Relaxed structures: Pm-3m RuAl(110) on Pnma GdGaO3(100)

3 cells of RuAl(110) on 1 of GdGaO3(100), with [1-11] along [001]; the film is strained by +3.9% and +2.4% in the plane and −2.1% along its normal. The learned potential PET-MAD placed the film on the substrate, for up to three pairs of terminations. DFT then relaxed up to 6 Å on each side of the interface, with the rest of the substrate held and the rest of the film rigid, and the same atoms of each slab alone.

The interface (18 Al, 14 Ga, 14 Gd, 42 O and 18 Ru atoms), relaxed in r2SCAN+rVV10:
106
Lattice="5.2852 0 0 0 7.5784 0 0 0 43.2" pbc="T T F"
O 3.55 0.148 6.541
O 3.549 3.644 6.539
O 0.559 1.896 7.152
Gd 2.801 5.686 7.17
Ga 5.169 0.13 7.506
Ga 5.168 3.662 7.504
O 4.969 5.684 7.502
Gd 2.694 1.897 7.629
O 1.566 4.185 8.471
O 1.566 7.183 8.471
O 4.279 0.395 9.174
O 4.276 3.39 9.171
Gd 0.147 5.684 9.787
O 2.079 1.895 9.942
Ga 2.631 0.022 10.14
Ga 2.631 3.769 10.141
O 3.182 5.684 10.269
Gd 5.202 1.895 10.553
O 1.068 4.203 11.275
O 1.069 7.164 11.276
O 3.69 0.392 11.813
O 3.69 3.397 11.813
Gd 2.554 5.684 12.57
O 0.527 1.895 12.752
Ga 0 0 12.918
Ga 0 3.789 12.918
O 4.758 5.684 13.084
Gd 2.731 1.895 13.266
O 1.595 4.181 14.023
O 1.595 7.186 14.023
O 4.238 0.392 14.577
O 4.238 3.397 14.577
Gd 0.088 5.684 15.334
O 2.115 1.895 15.516
Ga 2.643 0 15.682
Ga 2.643 3.789 15.682
O 3.17 5.684 15.848
Gd 5.197 1.895 16.03
O 1.048 4.181 16.787
O 1.048 7.186 16.787
O 3.69 0.392 17.341
O 3.69 3.397 17.341
Gd 2.554 5.684 18.098
O 0.527 1.895 18.28
Ga 0 0 18.446
Ga 0 3.789 18.446
O 4.758 5.684 18.612
Gd 2.731 1.895 18.794
O 1.595 4.181 19.551
O 1.595 7.186 19.551
O 4.215 0.37 20.06
O 4.24 3.393 20.063
Gd 0.118 5.674 20.914
O 2.177 1.92 21.117
Ga 2.682 3.836 21.189
Ga 2.645 7.535 21.175
O 3.204 5.679 21.359
Gd 5.211 1.846 21.47
O 1.103 7.179 22.301
O 1.161 4.212 22.452
O 3.721 0.33 22.785
O 3.82 3.466 22.759
O 0.444 1.862 23.612
Gd 2.505 5.78 23.646
Gd 2.572 1.948 23.879
Ga 5.204 3.775 24.07
Ga 5.043 0.166 24.235
O 4.879 5.757 24.299
O 2.389 3.948 25.19
O 2.032 7.547 25.168
Al 4.866 5.751 26.289
Ru 3.9 0.601 26.414
Ru 0.554 3.366 26.454
Al 1.15 0.772 26.581
Al 3.33 3.18 26.566
Ru 2.225 5.753 26.576
Ru 2.223 1.974 28.509
Al 4.862 1.972 28.506
Ru 3.992 4.527 28.483
Ru 0.443 7.003 28.489
Al 1.351 4.494 28.599
Al 3.083 7.035 28.593
Al 1.33 0.703 30.57
Ru 3.983 0.724 30.595
Ru 0.453 3.226 30.597
Al 3.107 3.251 30.571
Ru 2.219 5.766 30.616
Al 4.86 5.764 30.586
Al 4.861 1.976 32.641
Al 1.338 4.502 32.641
Al 3.1 7.028 32.641
Ru 2.22 1.976 32.66
Ru 3.981 4.502 32.66
Ru 0.458 7.028 32.66
Al 1.339 0.713 34.714
Ru 3.982 0.713 34.678
Ru 0.459 3.24 34.678
Al 3.1 3.24 34.714
Ru 2.22 5.766 34.678
Al 4.862 5.766 34.714
Ru 2.222 1.979 36.719
Al 4.863 1.979 36.697
Al 1.339 4.505 36.697
Ru 3.984 4.505 36.719
Ru 0.46 7.031 36.719
Al 3.101 7.031 36.697

The slab of Pnma GdGaO3(100) alone (14 Ga, 14 Gd and 42 O atoms), relaxed in r2SCAN+rVV10:
70
Lattice="5.2852 0 0 0 7.5784 0 0 0 32" pbc="T T F"
O 3.55 0.148 6.859
O 3.549 3.644 6.857
O 0.559 1.896 7.47
Gd 2.801 5.686 7.488
Ga 5.169 0.13 7.824
Ga 5.168 3.662 7.822
O 4.969 5.684 7.82
Gd 2.694 1.897 7.947
O 1.566 4.185 8.789
O 1.566 7.183 8.789
O 4.279 0.395 9.492
O 4.276 3.39 9.489
Gd 0.147 5.684 10.105
O 2.079 1.895 10.26
Ga 2.631 0.022 10.458
Ga 2.631 3.769 10.459
O 3.182 5.684 10.587
Gd 5.202 1.895 10.871
O 1.068 4.203 11.593
O 1.069 7.164 11.594
O 3.69 0.392 12.131
O 3.69 3.397 12.131
Gd 2.554 5.684 12.888
O 0.527 1.895 13.07
Ga 0 0 13.236
Ga 0 3.789 13.236
O 4.758 5.684 13.402
Gd 2.731 1.895 13.584
O 1.595 4.181 14.341
O 1.595 7.186 14.341
O 4.238 0.392 14.895
O 4.238 3.397 14.895
Gd 0.088 5.684 15.652
O 2.115 1.895 15.834
Ga 2.643 0 16
Ga 2.643 3.789 16
O 3.17 5.684 16.166
Gd 5.197 1.895 16.348
O 1.048 4.181 17.105
O 1.048 7.186 17.105
O 3.69 0.392 17.659
O 3.69 3.397 17.659
Gd 2.554 5.684 18.416
O 0.527 1.895 18.598
Ga 0 0 18.764
Ga 0 3.789 18.764
O 4.758 5.684 18.93
Gd 2.731 1.895 19.112
O 1.595 4.181 19.869
O 1.595 7.186 19.869
O 4.222 0.396 20.416
O 4.222 3.393 20.416
Gd 0.084 5.684 21.149
O 2.145 1.894 21.457
Ga 2.661 3.811 21.543
Ga 2.661 7.556 21.543
O 3.174 5.684 21.734
Gd 5.157 1.895 21.91
O 1.028 4.153 22.542
O 1.028 7.215 22.542
O 3.736 0.369 23.227
O 3.736 3.42 23.228
Gd 2.591 5.684 24.067
O 0.288 1.895 24.246
Ga 0.12 3.908 24.208
Ga 0.12 7.46 24.208
O 4.762 5.684 24.528
Gd 2.511 1.895 24.557
O 1.723 3.931 25.184
O 1.724 7.437 25.184

The strained slab of Pm-3m RuAl(110) alone (18 Al and 18 Ru atoms), relaxed in r2SCAN+rVV10:
36
Lattice="5.2852 0 0 0 7.5784 0 0 0 24" pbc="T T F"
Al 1.375 0.74 6.907
Ru 4.018 0.74 6.867
Ru 0.494 3.266 6.867
Al 3.136 3.266 6.907
Ru 2.255 5.792 6.867
Al 4.896 5.793 6.907
Ru 2.255 2.003 8.938
Al 4.897 2.003 8.896
Al 1.374 4.529 8.896
Ru 4.017 4.529 8.938
Ru 0.493 7.055 8.938
Al 3.136 7.055 8.895
Al 1.373 0.74 10.977
Ru 4.016 0.74 10.962
Ru 0.493 3.266 10.962
Al 3.135 3.266 10.977
Ru 2.255 5.792 10.962
Al 4.897 5.792 10.977
Ru 2.255 2.002 13.034
Al 4.897 2.003 13.016
Al 1.373 4.529 13.016
Ru 4.016 4.528 13.034
Ru 0.493 7.054 13.034
Al 3.135 7.055 13.016
Al 1.374 0.74 15.088
Ru 4.017 0.74 15.053
Ru 0.494 3.266 15.053
Al 3.136 3.266 15.088
Ru 2.256 5.792 15.053
Al 4.897 5.792 15.088
Ru 2.257 2.005 17.093
Al 4.898 2.005 17.072
Al 1.375 4.532 17.072
Ru 4.019 4.531 17.093
Ru 0.496 7.058 17.093
Al 3.136 7.058 17.072
